Relaxed structures from a DFT study of these cases:
- Hf on In's site with added H near the interface of amorphous HfO2 on amorphous In2O3
- Hf on In's site near the interface of amorphous HfO2 on amorphous In2O3

They can include metastable forms and reference structures, such as a clean host or a free molecule. Learned potentials proposed many of the starting structures, and made any amorphous part.

A periodic cell (Hf41In51O158, net moment 1 μB), relaxed in HSE06:
250
Lattice="11 0 0 0 11 0 0 0 26.2338" pbc="T T T"
O 10.869 9.493 0.016
Hf 7.712 8.118 0.247
Hf 5.551 5.518 0.348
O 9.515 7.164 0.292
O 5.787 9.457 0.28
O 10.995 4.537 0.389
O 3.853 6.466 0.521
In 9.833 0.234 0.641
O 1.043 0.85 0.567
In 1.778 5.68 0.603
O 7.737 0.839 0.733
O 2.711 3.673 0.987
O 2.739 9.709 1.096
In 5.733 0.347 1.4
In 0.757 2.9 1.419
In 4.232 8.315 1.385
O 3.786 1.286 1.604
O 6.496 7.131 1.623
O 8.637 9.323 1.699
O 9.897 1.966 1.915
In 10.716 8.327 1.913
In 7.944 2.868 2.039
O 5.575 4.619 2.114
O 1.492 7.232 2.076
In 2.107 0.164 2.453
O 6.123 2.029 2.622
In 4.208 3.079 2.699
O 0.998 4.746 2.89
O 8.299 4.74 2.954
O 0.21 10.164 3.061
O 1.348 1.958 3.29
O 5.644 10.224 3.251
In 6.584 5.915 3.432
O 4.192 7.596 3.361
In 7.479 9.23 3.377
In 10.158 5.339 3.621
In 2.358 6.468 3.789
O 10.059 7.445 3.759
In 10.281 1.476 3.95
O 8.25 2.054 4.116
O 3.495 4.523 4.16
O 7.191 7.575 4.476
O 2.66 10.585 4.51
In 6.342 0.988 4.574
In 1.592 3.616 4.645
O 4.367 2.027 4.652
O 10.447 3.449 4.813
In 4.202 9.08 4.848
In 0.774 9.593 5.026
O 7.879 10.473 4.973
O 2.224 8.062 5.293
O 6.417 5.01 5.402
In 8.297 3.584 5.568
O 1.299 5.596 5.56
O 10.702 0.477 5.699
O 9.214 5.496 5.667
In 8.96 7.525 5.651
In 4.789 3.738 5.812
In 3.201 0.892 6.133
O 6.689 2.395 6.249
O 5.071 10.706 6.179
O 1.83 2.551 6.417
O 10.348 8.906 6.473
O 4.628 7.932 6.624
In 8.994 10.565 6.68
In 10.78 4.934 6.961
In 2.617 6.747 6.985
In 6.011 6.347 7.114
O 4.175 5.227 7.222
O 7.563 7.86 7.203
In 0.34 1.594 7.532
O 4.209 2.369 7.477
O 9.655 3.129 7.468
O 1.887 10.927 7.64
In 5.705 9.357 7.846
In 5.996 1.382 7.897
O 1.551 5.015 8.14
O 7.405 10.764 8.114
O 10.076 6.418 8.282
O 10.134 0.104 8.411
In 2.974 3.639 8.548
O 7.273 5.184 8.633
O 1.685 7.698 8.572
In 0.411 9.311 8.575
O 4.709 10.966 9.033
In 8.302 7.157 9.058
O 5.872 7.714 9.147
O 1.507 2.2 9.379
In 8.728 3.522 9.361
In 2.669 0.389 9.614
O 6.61 2.373 9.637
In 0.675 6.085 9.683
O 9.579 8.837 9.696
In 8.636 10.802 9.988
O 10.418 4.429 10.105
O 4.046 4.287 10.168
In 6.037 4.446 10.172
O 1.387 9.992 10.441
O 9.332 1.819 10.636
In 5.585 0.78 10.876
O 6.615 9.912 10.857
In 0.366 2.903 11.098
O 7.849 7.345 11.174
Hf 5.732 7.989 11.151
O 7.798 4.25 11.336
O 3.715 7.535 11.3
O 3.622 1.157 11.352
O 0.51 7.179 11.433
O 1.7 4.763 11.557
O 5.755 5.967 11.685
In 9.706 8.268 11.789
In 2.023 8.621 11.842
In 3.669 5.433 11.968
O 9.027 10.272 12.044
In 8.285 2.563 12.431
O 6.775 1.125 12.477
O 0.972 1.603 12.728
In 7.698 5.839 12.736
O 10.241 3.686 12.893
In 0.236 5.513 12.922
In 3.061 2.247 13.051
O 4.471 3.72 13.1
O 5.811 8.674 13.142
In 10.515 0.013 13.277
O 9.505 6.783 13.331
O 0.179 9.058 13.288
In 7.218 10.23 13.262
O 3.097 9.109 13.539
O 9.284 1.554 14.007
O 3.951 6.11 14.121
O 7.204 3.442 14.168
O 1.62 3.922 14.226
O 6.726 5.981 14.545
O 3.661 1.024 14.608
Hf 0.132 2.659 14.597
O 0.766 6.432 14.727
Hf 4.486 8.106 14.711
O 8.712 9.26 14.679
Hf 5.419 4.3 14.805
In 2.246 10.453 14.837
O 0.509 0.553 15.114
Hf 10.448 8.042 15.117
O 6.907 0.346 15.153
Hf 2.426 5.504 15.504
Hf 7.955 2.198 15.618
O 9.685 3.618 15.66
O 1.202 8.843 15.711
O 6.145 8.39 15.801
O 3.613 3.877 15.923
O 3.858 9.762 16.068
Hf 4.935 0.625 16.201
O 9.221 6.517 16.236
O 5.912 2.6 16.257
O 3.329 7.197 16.301
Hf 7.152 6.834 16.424
Hf 8.095 10.067 16.49
O 9.157 0.819 16.59
O 0.913 2.452 16.593
O 5.721 5.351 16.684
O 10.037 9.325 16.888
Hf 9.392 4.74 17.282
Hf 0.107 0.785 17.399
O 1.75 5.062 17.355
Hf 2.267 8.529 17.382
O 8.039 3.233 17.47
O 6.258 10.707 17.472
O 3.67 1.169 17.626
Hf 2.584 3.136 17.643
O 7.809 8.365 17.736
O 1.516 10.418 17.874
Hf 6.248 3.992 17.999
O 0.664 7.486 18.122
O 7.649 5.618 18.235
O 4.412 3.441 18.554
O 10.617 4.451 18.77
Hf 9.926 8.609 18.822
O 8.495 10.355 18.813
O 1.512 1.682 18.941
O 10.098 1.545 19.038
Hf 6.578 9.662 19.119
O 3.184 9.056 19.179
Hf 2.932 0.153 19.377
Hf 1.209 5.826 19.359
O 5.838 7.836 19.381
O 2.143 3.9 19.622
O 3.131 6.309 19.553
O 9.03 7.205 19.905
O 4.978 10.706 19.919
Hf 0.25 2.925 20.128
O 6.141 4.455 20.078
Hf 7.139 6.391 20.229
O 10.508 9.891 20.25
Hf 8.96 0.574 20.431
Hf 4.108 3.642 20.527
Hf 4.021 7.685 20.51
O 7.223 1.778 20.609
O 0.477 7.417 20.629
O 3.676 1.682 20.784
O 7.207 10.219 21.052
O 0.292 4.895 21.164
O 1.935 10.732 21.209
O 9.611 2.446 21.339
O 8.437 5.115 21.282
Hf 5.651 0.749 21.547
O 5.469 6.655 21.5
Hf 0.846 9.08 21.739
Hf 7.447 3.477 21.838
Hf 9.902 6.515 21.845
O 1.113 2.456 21.979
O 3.212 4.697 21.965
O 7.8 7.554 22.02
O 2.769 8.062 22.039
O 5.386 2.829 22.139
O 9.335 0.09 22.376
O 10.008 8.496 22.645
O 4.266 10.922 22.736
Hf 2.496 1.061 22.81
Hf 8.046 9.534 22.893
Hf 1.332 4.431 22.998
O 6.449 4.782 23.177
O 0.68 6.446 23.161
Hf 10.243 1.756 23.282
Hf 6.449 6.805 23.387
O 6.789 0.299 23.511
O 8.22 2.747 23.505
Hf 4.432 4.393 23.625
O 6.143 8.834 23.62
O 0.839 0.576 23.813
O 3.015 2.809 23.811
O 1.134 9.012 23.835
O 9.269 6.237 23.919
O 10.772 3.624 23.98
O 4.539 6.435 23.962
Hf 2.595 7.295 24.014
O 2.506 5.208 24.476
Hf 5.018 10.291 24.55
Hf 10.459 7.852 24.704
O 8.559 8.973 24.801
O 3.153 0.446 24.87
O 3.491 8.922 24.912
O 9.38 1.091 25.016
Hf 7.454 1.738 25.106
In 9.428 4.684 25.307
O 6.874 6.554 25.408
O 4.991 3.895 25.515
Hf 1.758 10.131 25.537
O 5.501 1.114 25.588
O 1.245 7.299 25.597
In 3.57 2.249 25.885
O 7.886 3.543 26.172

A periodic cell (Hf40In52O158), relaxed in r2SCAN:
250
Lattice="11 0 0 0 11 0 0 0 26.2338" pbc="T T T"
O 9.533 7.101 0.215
Hf 7.719 8.112 0.231
Hf 5.689 5.412 0.339
O 5.821 9.41 0.269
O 0.032 4.563 0.417
In 1.866 5.663 0.525
O 3.977 6.366 0.478
In 9.843 0.231 0.641
O 1.069 0.835 0.552
O 7.751 0.853 0.737
O 2.757 3.656 0.977
O 2.764 9.699 1.066
In 4.208 8.242 1.324
In 5.771 0.281 1.429
In 0.798 2.898 1.41
O 3.832 1.252 1.615
O 6.615 7.053 1.611
O 8.681 9.287 1.678
O 9.927 1.976 1.91
In 10.793 8.299 1.871
O 1.619 7.237 2.013
In 7.956 2.854 2.063
O 5.684 4.509 2.102
In 2.158 0.147 2.453
O 6.176 1.942 2.683
In 4.282 3.013 2.742
O 8.392 4.756 2.849
O 1.103 4.75 2.912
O 0.246 10.165 3.026
O 1.408 1.948 3.276
O 4.299 7.499 3.304
O 5.699 10.148 3.294
In 6.65 5.858 3.415
In 7.546 9.14 3.39
In 10.222 5.301 3.603
O 10.171 7.444 3.744
In 2.441 6.415 3.754
In 10.34 1.449 3.942
O 8.312 2.051 4.16
O 3.622 4.452 4.196
O 7.261 7.489 4.536
O 2.733 10.565 4.508
In 6.434 0.922 4.643
O 4.453 1.913 4.723
In 1.698 3.574 4.653
O 10.55 3.423 4.847
In 4.28 9.025 4.784
In 0.85 9.553 4.98
O 7.971 10.414 4.984
O 2.317 8.028 5.248
O 6.521 4.856 5.34
O 9.283 5.483 5.633
O 1.439 5.563 5.577
O 10.817 0.48 5.703
In 8.39 3.525 5.674
In 9.105 7.526 5.659
In 4.893 3.596 5.893
In 3.311 0.789 6.216
O 5.148 10.562 6.261
O 6.786 2.291 6.364
O 2.012 2.57 6.46
O 4.728 7.761 6.51
O 10.463 8.925 6.484
In 9.078 10.572 6.698
In 10.887 4.938 6.922
In 6.196 6.267 6.926
In 2.769 6.697 6.969
O 7.65 7.976 7.179
O 4.345 5.087 7.316
In 0.444 1.656 7.502
O 9.76 3.16 7.505
O 4.303 2.177 7.632
In 5.885 9.155 7.724
O 2.026 10.933 7.75
In 6.167 1.379 8.14
O 1.661 5.024 8.176
O 10.155 6.495 8.167
O 7.511 10.736 8.272
O 10.269 0.168 8.373
O 7.547 5.217 8.398
In 3.06 3.592 8.545
O 1.81 7.723 8.518
In 0.562 9.36 8.518
In 8.389 7.237 9.034
O 5.944 7.263 9.084
O 1.509 2.242 9.377
In 8.781 3.671 9.383
O 4.838 0.207 9.564
O 6.674 2.745 9.619
In 0.706 6.2 9.59
O 5.043 9.741 9.599
O 9.713 8.909 9.664
In 2.675 0.463 9.785
In 6.09 5.012 9.887
In 8.893 10.981 9.955
O 4.263 4.044 10.243
O 10.495 4.559 10.204
O 1.374 10.018 10.469
O 9.406 1.949 10.642
In 5.422 8.023 11.019
In 0.379 2.887 11.112
O 7.842 7.499 11.094
In 5.241 2.247 11.247
O 3.407 7.322 11.195
O 7.779 4.436 11.299
O 0.465 7.098 11.438
O 3.372 1.444 11.515
O 5.673 6.003 11.719
In 9.683 8.315 11.747
O 1.79 4.461 11.817
In 1.937 8.601 11.857
In 3.667 5.37 11.965
O 8.825 10.3 11.969
O 6.771 1.186 12.127
In 8.265 2.714 12.403
In 7.604 6.041 12.676
O 0.755 1.564 12.831
O 10.162 3.71 12.945
In 0.155 5.507 12.871
O 4.554 3.576 13.04
O 5.744 8.82 12.975
In 2.753 2.477 13.24
O 0.148 9.091 13.228
In 7.056 10.405 13.226
O 9.452 6.877 13.362
In 10.26 10.953 13.426
O 3.077 9.088 13.52
O 9.112 1.59 14.016
O 3.952 6.049 14.117
O 7.111 3.444 14.157
O 1.5 3.889 14.37
O 6.676 6.037 14.536
O 3.52 1.096 14.64
Hf 10.975 2.636 14.645
O 8.761 9.451 14.596
O 0.737 6.443 14.683
Hf 4.481 8.131 14.656
Hf 5.377 4.349 14.797
In 2.159 10.483 14.752
O 6.782 0.406 15.095
Hf 10.401 8.037 15.089
O 0.383 0.539 15.192
Hf 2.385 5.534 15.506
Hf 7.85 2.241 15.65
O 9.552 3.653 15.673
O 6.197 8.486 15.663
O 1.155 8.857 15.66
O 3.563 3.882 15.881
O 3.825 9.781 16.006
Hf 4.839 0.654 16.181
O 9.162 6.555 16.221
O 3.323 7.237 16.246
O 5.839 2.639 16.277
Hf 7.102 6.874 16.411
Hf 8.024 10.085 16.446
O 9.057 0.845 16.585
O 0.796 2.475 16.637
O 5.659 5.399 16.676
O 9.973 9.333 16.858
Hf 9.315 4.773 17.307
Hf 2.234 8.565 17.334
Hf 0.026 0.779 17.41
O 1.73 5.091 17.35
O 6.202 10.745 17.443
O 7.971 3.254 17.526
O 3.604 1.192 17.629
Hf 2.51 3.138 17.639
O 7.736 8.404 17.691
O 1.465 10.429 17.85
Hf 6.178 4.032 18.001
O 0.645 7.507 18.078
O 7.593 5.665 18.222
O 4.34 3.474 18.533
O 10.573 4.491 18.763
Hf 9.913 8.639 18.804
O 8.466 10.376 18.796
O 10.023 1.596 19.031
O 1.452 1.683 18.955
O 3.145 9.07 19.139
Hf 6.542 9.698 19.097
Hf 1.182 5.852 19.345
O 5.803 7.864 19.329
Hf 2.884 0.168 19.374
O 3.115 6.302 19.54
O 2.087 3.912 19.61
O 8.998 7.242 19.866
O 4.933 10.722 19.907
Hf 0.197 2.952 20.126
O 6.086 4.485 20.068
Hf 7.103 6.424 20.212
O 10.497 9.931 20.216
Hf 8.912 0.604 20.423
Hf 4.062 3.667 20.515
Hf 3.998 7.708 20.469
O 7.181 1.801 20.581
O 0.453 7.442 20.589
O 3.638 1.706 20.771
O 7.174 10.24 21.039
O 0.259 4.922 21.162
O 8.414 5.134 21.233
O 1.907 10.758 21.199
O 9.557 2.494 21.34
Hf 5.612 0.772 21.538
O 5.446 6.697 21.467
Hf 0.827 9.104 21.71
Hf 7.432 3.494 21.819
Hf 9.873 6.532 21.819
O 1.068 2.479 21.976
O 3.171 4.721 21.955
O 7.781 7.578 21.988
O 2.751 8.091 21.997
O 5.353 2.849 22.13
O 9.316 0.123 22.365
O 9.994 8.527 22.607
O 4.24 10.926 22.724
Hf 2.462 1.079 22.815
Hf 8.034 9.56 22.88
Hf 1.298 4.449 23.004
O 6.433 4.808 23.138
O 0.67 6.48 23.147
Hf 10.212 1.8 23.288
Hf 6.435 6.825 23.363
O 6.768 0.325 23.501
O 8.178 2.76 23.494
Hf 4.42 4.403 23.602
O 6.138 8.851 23.607
O 0.807 0.612 23.823
O 2.989 2.825 23.799
O 1.139 9.051 23.795
O 9.253 6.263 23.863
O 4.515 6.454 23.89
O 10.735 3.672 23.997
Hf 2.599 7.319 23.967
O 2.49 5.225 24.486
Hf 5.022 10.305 24.536
Hf 10.468 7.869 24.659
O 8.57 8.991 24.781
O 3.148 0.447 24.853
O 3.507 8.913 24.897
O 9.361 1.132 25.023
Hf 7.433 1.78 25.115
In 9.422 4.802 25.385
O 6.894 6.552 25.364
O 5.027 3.855 25.46
Hf 1.761 10.125 25.528
O 5.507 1.09 25.61
O 1.272 7.344 25.573
In 3.588 2.232 25.886
O 7.827 3.619 26.176
O 10.869 9.482 26.223

A periodic cell (HHf41In51O158, charge +2), relaxed in r2SCAN:
251
Lattice="11 0 0 0 11 0 0 0 26.2338" pbc="T T T"
O 10.87 9.498 0.009
Hf 7.718 8.12 0.226
Hf 5.691 5.408 0.344
O 9.537 7.148 0.268
O 5.814 9.419 0.309
O 10.99 4.576 0.422
In 1.843 5.662 0.503
O 3.969 6.357 0.496
In 9.817 0.232 0.639
O 1.049 0.843 0.572
O 7.72 0.886 0.753
O 2.724 3.661 0.998
O 2.736 9.687 1.102
In 4.193 8.243 1.293
In 5.727 0.303 1.417
In 0.76 2.907 1.409
O 3.788 1.254 1.605
O 6.64 7.051 1.636
O 8.662 9.344 1.677
O 9.906 1.985 1.906
In 10.754 8.299 1.864
O 1.564 7.22 2.026
In 7.92 2.82 2.053
O 5.616 4.537 2.128
In 2.116 0.152 2.448
O 6.107 1.968 2.684
In 4.2 3.034 2.712
O 1.013 4.737 2.917
O 0.205 10.165 3.062
O 8.254 4.616 3.172
O 1.377 1.948 3.297
O 4.279 7.474 3.3
In 7.508 9.147 3.349
O 5.649 10.155 3.295
In 6.493 5.912 3.451
In 10.164 5.332 3.626
In 2.389 6.396 3.739
O 10.061 7.455 3.738
In 10.322 1.412 3.923
O 8.276 1.885 4.115
O 3.516 4.483 4.183
O 7.168 7.538 4.524
O 2.689 10.533 4.504
In 6.356 0.905 4.596
O 4.347 1.954 4.675
In 1.586 3.588 4.666
O 10.435 3.407 4.818
In 4.236 9.013 4.758
In 0.8 9.529 5.001
O 7.862 10.319 5.039
O 2.267 8.004 5.235
In 8.275 3.581 5.409
O 6.396 4.959 5.396
O 1.284 5.574 5.562
O 10.773 0.452 5.704
O 9.211 5.496 5.686
In 8.973 7.531 5.65
In 4.788 3.66 5.832
In 3.198 0.838 6.142
O 6.71 2.37 6.236
O 5.108 10.68 6.213
O 1.867 2.55 6.452
O 4.664 7.851 6.537
O 10.39 8.876 6.485
In 9.056 10.579 6.666
In 10.762 4.908 6.972
In 2.627 6.694 6.957
In 6.042 6.28 7.058
O 7.561 7.856 7.215
O 4.192 5.169 7.253
In 0.359 1.599 7.546
O 4.223 2.298 7.508
O 9.675 3.09 7.483
In 5.832 9.271 7.663
O 1.931 10.889 7.656
In 6.026 1.337 7.896
O 1.555 4.987 8.133
O 7.457 10.751 8.115
O 10.092 6.427 8.293
O 10.183 0.089 8.412
In 2.974 3.6 8.542
O 7.277 5.22 8.599
O 1.733 7.668 8.562
In 0.443 9.273 8.57
In 8.316 7.162 9.08
O 4.792 0.004 9.162
O 5.84 7.809 9.17
In 8.738 3.523 9.349
O 1.509 2.169 9.382
In 2.695 0.362 9.637
O 6.634 2.426 9.607
In 0.708 6.06 9.691
O 9.587 8.844 9.701
H 5.983 10.125 9.956
In 8.707 10.838 9.984
O 10.431 4.412 10.107
In 6.035 4.501 10.128
O 4.055 4.201 10.193
O 1.395 9.963 10.437
O 9.338 1.82 10.635
O 6.57 9.983 10.731
In 5.5 1.13 10.973
In 0.373 2.868 11.109
O 7.817 7.34 11.181
Hf 5.672 7.915 11.177
O 7.797 4.268 11.298
O 3.675 7.481 11.312
O 3.523 1.233 11.406
O 0.49 7.158 11.434
O 1.69 4.729 11.546
O 5.736 5.943 11.694
In 9.683 8.262 11.801
In 1.996 8.608 11.885
In 3.648 5.38 11.993
O 8.948 10.26 12.043
In 8.314 2.607 12.442
O 6.803 1.145 12.485
O 0.905 1.576 12.765
In 7.699 5.811 12.773
O 10.219 3.692 12.897
In 0.221 5.512 12.923
In 2.965 2.322 13.146
O 4.506 3.689 13.097
O 5.815 8.736 13.071
O 0.19 9.043 13.271
O 9.487 6.794 13.357
In 7.206 10.269 13.359
In 10.421 10.959 13.378
O 3.123 9.1 13.553
O 9.252 1.57 14.032
O 3.944 6.105 14.112
O 7.229 3.528 14.16
O 1.621 3.901 14.206
O 6.662 6.065 14.54
O 3.651 1.037 14.621
Hf 0.105 2.65 14.623
O 0.76 6.425 14.733
Hf 4.508 8.116 14.725
O 8.789 9.374 14.67
Hf 5.406 4.333 14.816
In 2.244 10.466 14.837
Hf 10.454 8.046 15.148
O 6.896 0.39 15.172
O 0.484 0.55 15.153
Hf 2.427 5.523 15.518
Hf 7.943 2.245 15.638
O 9.676 3.657 15.659
O 6.213 8.481 15.741
O 1.213 8.839 15.702
O 3.598 3.884 15.91
O 3.874 9.768 16.072
Hf 4.924 0.648 16.22
O 5.905 2.641 16.246
O 9.204 6.556 16.225
O 3.36 7.209 16.296
Hf 7.147 6.879 16.439
Hf 8.096 10.106 16.525
O 9.145 0.865 16.606
O 0.9 2.471 16.598
O 5.707 5.393 16.694
O 10.045 9.355 16.901
Hf 9.386 4.774 17.294
Hf 0.1 0.798 17.423
O 1.747 5.083 17.359
Hf 2.279 8.542 17.389
O 8.037 3.262 17.488
O 6.255 10.745 17.492
O 3.663 1.197 17.637
Hf 2.57 3.149 17.659
O 7.804 8.393 17.737
O 1.525 10.431 17.859
Hf 6.242 4.028 18.01
O 0.669 7.498 18.101
O 7.65 5.654 18.236
O 4.4 3.478 18.547
O 10.61 4.478 18.776
Hf 9.952 8.634 18.84
O 8.497 10.383 18.817
O 1.495 1.695 18.949
O 10.077 1.583 19.049
Hf 6.575 9.688 19.138
O 3.175 9.072 19.183
Hf 2.927 0.172 19.386
Hf 1.208 5.847 19.364
O 5.832 7.856 19.353
O 3.14 6.31 19.542
O 2.13 3.915 19.631
O 9.039 7.23 19.9
O 4.966 10.726 19.923
Hf 0.233 2.95 20.141
O 6.139 4.482 20.08
Hf 7.141 6.419 20.219
O 10.521 9.934 20.249
Hf 8.943 0.612 20.439
Hf 4.1 3.678 20.527
Hf 4.026 7.697 20.497
O 7.209 1.808 20.601
O 0.483 7.449 20.609
O 3.674 1.715 20.78
O 7.199 10.249 21.063
O 0.286 4.925 21.176
O 1.935 10.766 21.211
O 8.438 5.142 21.274
O 9.581 2.499 21.358
Hf 5.632 0.786 21.546
O 5.474 6.673 21.484
Hf 0.853 9.11 21.727
Hf 7.458 3.502 21.839
Hf 9.901 6.539 21.836
O 1.092 2.476 21.99
O 3.197 4.726 21.974
O 7.799 7.592 22.004
O 2.778 8.091 22.025
O 5.378 2.862 22.15
O 9.332 0.129 22.385
O 10.015 8.53 22.632
O 4.261 10.934 22.739
Hf 2.474 1.076 22.824
Hf 8.057 9.56 22.894
Hf 1.323 4.45 23.011
O 6.457 4.806 23.182
O 0.683 6.478 23.171
Hf 10.231 1.795 23.3
Hf 6.452 6.827 23.367
O 6.789 0.344 23.526
O 8.21 2.805 23.537
Hf 4.442 4.406 23.615
O 6.158 8.858 23.634
O 0.817 0.608 23.838
O 3 2.828 23.812
O 1.159 9.051 23.814
O 9.261 6.272 23.896
O 4.531 6.454 23.911
O 10.768 3.662 24.011
Hf 2.616 7.32 23.984
O 2.497 5.228 24.512
Hf 5.024 10.308 24.539
Hf 10.476 7.87 24.679
O 8.587 9.005 24.802
O 3.144 0.439 24.865
O 3.522 8.908 24.943
O 9.351 1.141 25.038
Hf 7.421 1.777 25.106
In 9.408 4.744 25.334
O 6.89 6.568 25.384
O 5.015 3.851 25.489
Hf 1.758 10.122 25.537
O 5.491 1.096 25.613
O 1.28 7.362 25.594
In 3.562 2.239 25.879
O 7.799 3.649 26.223

A periodic cell (HHf41In51O158), relaxed in r2SCAN:
251
Lattice="11 0 0 0 11 0 0 0 26.2338" pbc="T T T"
O 10.883 9.502 0.009
Hf 7.714 8.153 0.214
O 5.844 9.483 0.244
Hf 5.558 5.506 0.328
O 9.524 7.162 0.267
O 10.989 4.586 0.397
O 3.877 6.482 0.536
In 9.839 0.245 0.641
O 1.063 0.849 0.565
In 1.796 5.716 0.599
O 7.735 0.877 0.745
O 2.717 3.698 0.992
O 2.797 9.694 1.114
In 5.731 0.359 1.39
In 0.757 2.927 1.407
In 4.332 8.319 1.436
O 3.781 1.291 1.593
O 6.488 7.218 1.655
O 8.659 9.347 1.669
O 9.894 2.009 1.891
In 10.708 8.34 1.904
In 7.92 2.892 2.049
O 5.582 4.624 2.103
O 1.498 7.274 2.089
In 2.118 0.168 2.45
O 6.102 2.026 2.648
In 4.192 3.083 2.699
O 1.002 4.778 2.887
O 8.247 4.76 3.012
O 0.184 10.206 3.047
O 5.606 10.155 3.193
O 1.358 1.973 3.279
In 7.471 9.18 3.332
O 4.248 7.503 3.405
In 6.485 5.955 3.466
In 10.14 5.363 3.619
In 2.354 6.456 3.792
O 10.019 7.486 3.761
In 10.277 1.464 3.917
O 8.24 2.031 4.106
O 3.501 4.525 4.165
O 7.147 7.591 4.529
O 2.651 10.576 4.495
In 6.325 0.956 4.593
O 4.338 2.01 4.647
In 1.58 3.617 4.649
O 10.43 3.456 4.773
In 4.213 9.058 4.849
O 7.888 10.448 4.917
In 0.764 9.594 5.015
O 2.218 8.064 5.283
O 6.407 5.021 5.427
In 8.271 3.599 5.532
O 1.285 5.601 5.557
O 10.697 0.484 5.683
O 9.207 5.511 5.673
In 8.931 7.54 5.684
In 4.792 3.717 5.822
In 3.208 0.871 6.138
O 5.072 10.665 6.118
O 6.67 2.385 6.242
O 1.831 2.552 6.418
O 10.345 8.917 6.47
O 4.605 7.922 6.632
In 8.973 10.585 6.654
In 10.771 4.944 6.973
In 2.627 6.752 6.994
O 4.159 5.201 7.226
In 5.988 6.354 7.178
O 7.548 7.933 7.248
O 9.654 3.124 7.417
In 0.315 1.599 7.512
O 4.201 2.35 7.476
O 1.865 10.903 7.609
In 5.726 9.358 7.869
In 6.009 1.439 7.989
O 7.389 10.806 8.043
O 1.558 5.028 8.129
O 10.118 6.487 8.25
O 10.109 0.11 8.396
In 2.961 3.623 8.55
O 7.296 5.255 8.608
O 1.723 7.721 8.596
In 0.388 9.296 8.559
O 4.69 10.997 8.961
In 8.326 7.163 9.079
O 5.745 7.629 9.12
O 1.451 2.203 9.336
In 8.715 3.487 9.324
O 6.807 2.535 9.518
In 2.623 0.396 9.589
In 0.7 6.083 9.692
O 9.605 8.838 9.696
O 10.399 4.424 10.03
In 8.603 10.79 9.985
O 4.067 4.267 10.142
In 6.064 4.467 10.164
O 1.331 10.01 10.447
O 6.78 9.763 10.585
O 9.352 1.772 10.666
In 5.3 0.204 11.062
In 0.317 2.894 11.088
Hf 5.649 7.982 11.119
O 7.865 7.315 11.166
H 4.272 9.614 11.198
O 3.546 1.302 11.265
O 3.631 7.345 11.32
O 7.814 4.235 11.353
O 0.522 7.164 11.443
O 1.671 4.69 11.524
O 5.754 5.97 11.693
In 9.717 8.256 11.789
In 2.082 8.623 11.796
In 3.659 5.346 11.964
O 9.015 10.244 12.07
O 6.688 0.949 12.378
In 8.163 2.47 12.381
O 0.95 1.596 12.722
In 7.712 5.83 12.728
O 10.223 3.683 12.887
In 0.239 5.501 12.922
In 3.023 2.265 13.045
O 4.478 3.702 13.109
O 5.858 8.642 13.127
In 10.537 0.02 13.233
O 0.202 9.055 13.3
O 9.521 6.795 13.366
In 7.281 10.174 13.36
O 3.103 9.044 13.566
O 9.243 1.538 13.976
O 7.155 3.381 14.123
O 1.625 3.903 14.217
O 4.013 6.068 14.171
O 3.672 0.998 14.571
Hf 0.105 2.658 14.581
O 6.788 5.947 14.574
O 0.795 6.424 14.727
Hf 4.505 8.077 14.711
O 8.719 9.23 14.739
Hf 5.414 4.3 14.81
In 2.239 10.433 14.821
O 0.499 0.553 15.109
Hf 10.471 8.032 15.116
O 6.911 0.351 15.166
Hf 2.443 5.498 15.516
Hf 7.949 2.211 15.612
O 9.665 3.639 15.634
O 1.211 8.831 15.729
O 6.158 8.393 15.812
O 3.605 3.849 15.926
O 3.863 9.758 16.077
Hf 4.927 0.621 16.193
O 5.912 2.606 16.268
O 9.264 6.538 16.262
O 3.345 7.189 16.315
Hf 7.176 6.838 16.427
Hf 8.108 10.09 16.528
O 9.156 0.848 16.589
O 0.891 2.456 16.597
O 5.715 5.37 16.699
O 10.08 9.412 16.924
Hf 9.407 4.744 17.283
Hf 0.103 0.763 17.391
O 1.752 5.066 17.363
Hf 2.292 8.531 17.391
O 8.047 3.241 17.473
O 6.246 10.705 17.477
O 3.672 1.179 17.62
Hf 2.574 3.127 17.645
O 7.847 8.37 17.75
O 1.552 10.425 17.866
Hf 6.249 3.999 18
O 0.679 7.495 18.135
O 7.666 5.627 18.236
O 4.405 3.456 18.552
O 10.62 4.457 18.784
Hf 9.944 8.619 18.817
O 8.48 10.384 18.818
O 1.51 1.677 18.949
O 10.097 1.551 19.036
Hf 6.572 9.672 19.13
O 3.188 9.046 19.208
Hf 2.936 0.158 19.375
Hf 1.216 5.831 19.37
O 5.845 7.836 19.376
O 2.137 3.898 19.633
O 3.157 6.275 19.57
O 9.072 7.188 19.9
O 4.975 10.729 19.91
Hf 0.249 2.928 20.13
O 6.149 4.469 20.08
Hf 7.159 6.399 20.211
O 10.514 9.899 20.246
Hf 8.951 0.599 20.426
Hf 4.102 3.67 20.523
Hf 4.038 7.666 20.521
O 7.216 1.795 20.592
O 0.52 7.421 20.651
O 3.676 1.706 20.782
O 7.194 10.236 21.058
O 0.297 4.912 21.182
O 1.941 10.748 21.209
O 9.593 2.484 21.337
O 8.44 5.131 21.293
Hf 5.636 0.775 21.54
O 5.495 6.645 21.515
Hf 0.862 9.095 21.735
Hf 7.461 3.484 21.832
Hf 9.911 6.53 21.84
O 1.102 2.466 21.99
O 3.208 4.722 21.979
O 7.813 7.592 21.987
O 5.385 2.851 22.147
O 2.796 8.055 22.054
O 9.338 0.117 22.371
O 10.024 8.523 22.64
O 4.266 10.924 22.728
Hf 2.484 1.063 22.821
Hf 8.056 9.554 22.881
Hf 1.329 4.445 23.021
O 6.476 4.776 23.205
O 0.648 6.453 23.217
Hf 10.243 1.779 23.285
Hf 6.514 6.795 23.384
O 6.794 0.316 23.512
O 8.222 2.763 23.509
Hf 4.452 4.401 23.617
O 6.17 8.826 23.634
O 0.826 0.591 23.819
O 3.005 2.822 23.813
O 1.167 9.031 23.824
O 9.2 6.282 23.893
O 10.761 3.652 23.999
O 4.585 6.435 23.983
Hf 2.639 7.308 24.021
O 2.514 5.229 24.501
Hf 5.043 10.302 24.538
Hf 10.48 7.872 24.689
O 8.588 9.013 24.798
O 3.151 0.434 24.867
O 3.535 8.916 24.914
O 9.375 1.113 25.021
Hf 7.449 1.766 25.107
In 9.402 4.746 25.32
O 6.899 6.556 25.432
O 4.982 3.895 25.516
O 5.496 1.136 25.579
O 1.284 7.369 25.61
Hf 1.792 10.094 25.559
In 3.548 2.251 25.878
O 7.851 3.588 26.18
